Relaxed structures from a DFT study of Cr on Ag's site in Ag (Fm-3m)

They can include metastable forms and reference structures, such as a clean host or a free molecule. Learned potentials proposed many of the starting structures, and made any amorphous part.

A periodic cell (Ag215Cr, net moment 4.6 μB), relaxed in r2SCAN:
216
Lattice="0 12.314 12.314 12.314 0 12.314 12.314 12.314 0" pbc="T T T"
Cr 0 0 0
Ag 2.047 2.047 0
Ag 4.105 4.105 0
Ag 6.157 6.157 0
Ag 8.209 8.209 0
Ag 10.267 10.267 0
Ag 2.047 0 2.047
Ag 0 2.047 2.047
Ag 12.314 10.267 2.047
Ag 10.267 12.314 2.047
Ag 4.104 2.052 2.052
Ag 2.052 4.104 2.052
Ag 6.157 4.105 2.052
Ag 4.105 6.157 2.052
Ag 8.209 6.157 2.052
Ag 6.157 8.209 2.052
Ag 10.262 8.209 2.052
Ag 8.209 10.262 2.052
Ag 4.105 0 4.105
Ag 2.052 2.052 4.104
Ag 6.157 2.052 4.105
Ag 0 4.105 4.105
Ag 4.105 4.105 4.105
Ag 8.209 4.105 4.105
Ag 2.052 6.157 4.105
Ag 6.157 6.157 4.105
Ag 10.262 6.157 4.105
Ag 4.105 8.209 4.105
Ag 8.209 8.209 4.105
Ag 12.314 8.209 4.105
Ag 6.157 10.262 4.105
Ag 10.262 10.262 4.104
Ag 14.366 10.262 4.104
Ag 8.209 12.314 4.105
Ag 12.314 12.314 4.102
Ag 10.262 14.366 4.104
Ag 6.157 0 6.157
Ag 4.105 2.052 6.157
Ag 8.209 2.052 6.157
Ag 2.052 4.105 6.157
Ag 6.157 4.105 6.157
Ag 10.262 4.105 6.157
Ag 0 6.157 6.157
Ag 4.105 6.157 6.157
Ag 8.209 6.157 6.157
Ag 12.314 6.157 6.157
Ag 2.052 8.209 6.157
Ag 6.157 8.209 6.157
Ag 10.262 8.209 6.157
Ag 14.366 8.209 6.157
Ag 4.105 10.262 6.157
Ag 8.209 10.262 6.157
Ag 12.314 10.262 6.157
Ag 16.419 10.262 6.157
Ag 6.157 12.314 6.157
Ag 10.262 12.314 6.157
Ag 14.366 12.314 6.157
Ag 8.209 14.366 6.157
Ag 12.314 14.366 6.157
Ag 10.262 16.419 6.157
Ag 8.209 0 8.209
Ag 6.157 2.052 8.209
Ag 10.262 2.052 8.209
Ag 4.105 4.105 8.209
Ag 8.209 4.105 8.209
Ag 12.314 4.105 8.209
Ag 2.052 6.157 8.209
Ag 6.157 6.157 8.209
Ag 10.262 6.157 8.209
Ag 14.366 6.157 8.209
Ag 0 8.209 8.209
Ag 4.105 8.209 8.209
Ag 8.209 8.209 8.209
Ag 12.314 8.209 8.209
Ag 16.419 8.209 8.209
Ag 2.052 10.262 8.209
Ag 6.157 10.262 8.209
Ag 10.262 10.262 8.209
Ag 14.366 10.262 8.209
Ag 18.471 10.262 8.209
Ag 4.105 12.314 8.209
Ag 8.209 12.314 8.209
Ag 12.314 12.314 8.209
Ag 16.419 12.314 8.209
Ag 6.157 14.366 8.209
Ag 10.262 14.366 8.209
Ag 14.366 14.366 8.209
Ag 8.209 16.419 8.209
Ag 12.314 16.419 8.209
Ag 10.262 18.471 8.209
Ag 10.267 0 10.267
Ag 12.314 2.047 10.267
Ag 8.209 2.052 10.262
Ag 6.157 4.105 10.262
Ag 10.262 4.104 10.262
Ag 14.366 4.104 10.262
Ag 4.105 6.157 10.262
Ag 8.209 6.157 10.262
Ag 12.314 6.157 10.262
Ag 16.419 6.157 10.262
Ag 2.052 8.209 10.262
Ag 6.157 8.209 10.262
Ag 10.262 8.209 10.262
Ag 14.366 8.209 10.262
Ag 18.471 8.209 10.262
Ag 0 10.267 10.267
Ag 4.104 10.262 10.262
Ag 8.209 10.262 10.262
Ag 12.314 10.262 10.262
Ag 16.419 10.262 10.262
Ag 20.523 10.262 10.262
Ag 2.047 12.314 10.267
Ag 6.157 12.314 10.262
Ag 10.262 12.314 10.262
Ag 14.366 12.314 10.262
Ag 18.471 12.314 10.262
Ag 4.104 14.366 10.262
Ag 8.209 14.366 10.262
Ag 12.314 14.366 10.262
Ag 16.419 14.366 10.262
Ag 6.157 16.419 10.262
Ag 10.262 16.419 10.262
Ag 14.366 16.419 10.262
Ag 8.209 18.471 10.262
Ag 12.314 18.471 10.262
Ag 10.262 20.523 10.262
Ag 10.267 2.047 12.314
Ag 8.209 4.105 12.314
Ag 12.314 4.102 12.314
Ag 6.157 6.157 12.314
Ag 10.262 6.157 12.314
Ag 14.366 6.157 12.314
Ag 4.105 8.209 12.314
Ag 8.209 8.209 12.314
Ag 12.314 8.209 12.314
Ag 16.419 8.209 12.314
Ag 2.047 10.267 12.314
Ag 6.157 10.262 12.314
Ag 10.262 10.262 12.314
Ag 14.366 10.262 12.314
Ag 18.471 10.262 12.314
Ag 4.102 12.314 12.314
Ag 8.209 12.314 12.314
Ag 12.314 12.314 12.314
Ag 16.419 12.314 12.314
Ag 20.526 12.314 12.314
Ag 6.157 14.366 12.314
Ag 10.262 14.366 12.314
Ag 14.366 14.366 12.314
Ag 18.471 14.366 12.314
Ag 8.209 16.419 12.314
Ag 12.314 16.419 12.314
Ag 16.419 16.419 12.314
Ag 10.262 18.471 12.314
Ag 14.366 18.471 12.314
Ag 12.314 20.526 12.314
Ag 10.262 4.104 14.366
Ag 8.209 6.157 14.366
Ag 12.314 6.157 14.366
Ag 6.157 8.209 14.366
Ag 10.262 8.209 14.366
Ag 14.366 8.209 14.366
Ag 4.104 10.262 14.366
Ag 8.209 10.262 14.366
Ag 12.314 10.262 14.366
Ag 16.419 10.262 14.366
Ag 6.157 12.314 14.366
Ag 10.262 12.314 14.366
Ag 14.366 12.314 14.366
Ag 18.471 12.314 14.366
Ag 8.209 14.366 14.366
Ag 12.314 14.366 14.366
Ag 16.419 14.366 14.366
Ag 20.523 14.366 14.366
Ag 10.262 16.419 14.366
Ag 14.366 16.419 14.366
Ag 18.471 16.419 14.366
Ag 12.314 18.471 14.366
Ag 16.419 18.471 14.366
Ag 14.366 20.523 14.366
Ag 10.262 6.157 16.419
Ag 8.209 8.209 16.419
Ag 12.314 8.209 16.419
Ag 6.157 10.262 16.419
Ag 10.262 10.262 16.419
Ag 14.366 10.262 16.419
Ag 8.209 12.314 16.419
Ag 12.314 12.314 16.419
Ag 16.419 12.314 16.419
Ag 10.262 14.366 16.419
Ag 14.366 14.366 16.419
Ag 18.471 14.366 16.419
Ag 12.314 16.419 16.419
Ag 16.419 16.419 16.419
Ag 20.523 16.419 16.419
Ag 14.366 18.471 16.419
Ag 18.471 18.471 16.419
Ag 16.419 20.523 16.419
Ag 10.262 8.209 18.471
Ag 8.209 10.262 18.471
Ag 12.314 10.262 18.471
Ag 10.262 12.314 18.471
Ag 14.366 12.314 18.471
Ag 12.314 14.366 18.471
Ag 16.419 14.366 18.471
Ag 14.366 16.419 18.471
Ag 18.471 16.419 18.471
Ag 16.419 18.471 18.471
Ag 20.523 18.471 18.471
Ag 18.471 20.523 18.471
Ag 10.262 10.262 20.523
Ag 12.314 12.314 20.526
Ag 14.366 14.366 20.523
Ag 16.419 16.419 20.523
Ag 18.471 18.471 20.523
Ag 20.523 20.523 20.523
